Relaxed surfaces of InScS2 (R-3m)

Miller indices refer to the conventional cell with roughly a = 3.7 Å, c = 22.0 Å. A slab's termination, or an adsorbate's site, needn't be the most stable one. Unless it was free, the lattice is the bulk crystal's, which may come from another functional.

A (0001) slab (4 In, 8 S and 4 Sc atoms), relaxed in r2SCAN with the first 6 atoms held:
16
Lattice="3.7534 0 0 0 6.5011 0 0 0 29.7592" pbc="T T F"
S 0 0 12.597
S 1.877 3.251 12.597
In 0 2.167 14.88
In 1.877 5.418 14.88
S 1.877 1.084 17.162
S 0 4.334 17.162
In 0 0.11 7.876
S 1.877 5.442 9.711
S 0 2.153 9.754
Sc 1.877 1.095 11.165
Sc 0 4.316 11.161
Sc 1.877 3.269 18.598
Sc 0 6.489 18.594
S 0 2.142 20.048
S 1.877 5.432 20.005
In 1.877 0.974 21.883

A (0001) slab (2 In, 4 S and 2 Sc atoms), relaxed in r2SCAN with the first 3 atoms held:
8
Lattice="3.7534 0 0 -1.8767 3.2506 0 0 0 27.4769" pbc="T T F"
Sc 1.877 1.084 11.165
S 0 0 12.597
In 0 2.167 14.88
In 0 0 7.6
S 0 2.167 9.641
S 1.877 1.084 16.711
Sc 0 0 18.375
S 0 2.167 19.579
